Relaxed surfaces of NaPt2S3 (P-3m1)

Miller indices refer to the conventional cell with roughly a = 7.1 Å, c = 5.5 Å. A slab's termination, or an adsorbate's site, needn't be the most stable one. Unless it was free, the lattice is the bulk crystal's, which may come from another functional.

A (0001) slab (4 Na, 8 Pt and 12 S atoms), relaxed in r2SCAN+rVV10:
24
Lattice="7.0731 0 0 -3.5365 6.1254 0 0 0 24.7787" pbc="T T F"
Na 0 4.084 7.568
S 1.785 1.031 8.443
S 5.288 1.031 8.443
S 3.537 4.064 8.443
Pt 3.537 0.011 9.614
Pt 1.777 3.057 9.614
Pt 5.296 3.057 9.614
Pt 0 0 9.655
S 0 2.107 10.803
S -1.712 5.072 10.803
S 1.712 5.072 10.803
Na 3.537 2.042 11.86
Na 0 4.084 12.919
S 1.825 1.053 13.976
S 5.248 1.053 13.976
S 3.537 4.019 13.976
Pt 0 0 15.124
Pt -1.759 3.068 15.165
Pt 1.759 3.068 15.165
Pt 0 6.115 15.165
S 0 2.061 16.336
S -1.751 5.095 16.336
S 1.751 5.095 16.336
Na 3.537 2.042 17.211
